Relaxed crystal structures

Sr2YFe3O8 (P4/mmm), relaxed in r2SCAN+U:
{"group": "P4/mmm", "cell": {"a": 3.862, "c": 11.723}, "sites": [["Sr", "2g", 0, 0, 0.3482], ["Y", "1a", 0, 0, 0], ["Fe", "1d", 0.5, 0.5, 0.5], ["Fe", "2h", 0.5, 0.5, 0.1629], ["O", "2e", 0, 0.5, 0.5], ["O", "2h", 0.5, 0.5, 0.3199], ["O", "4i", 0, 0.5, 0.119]]}
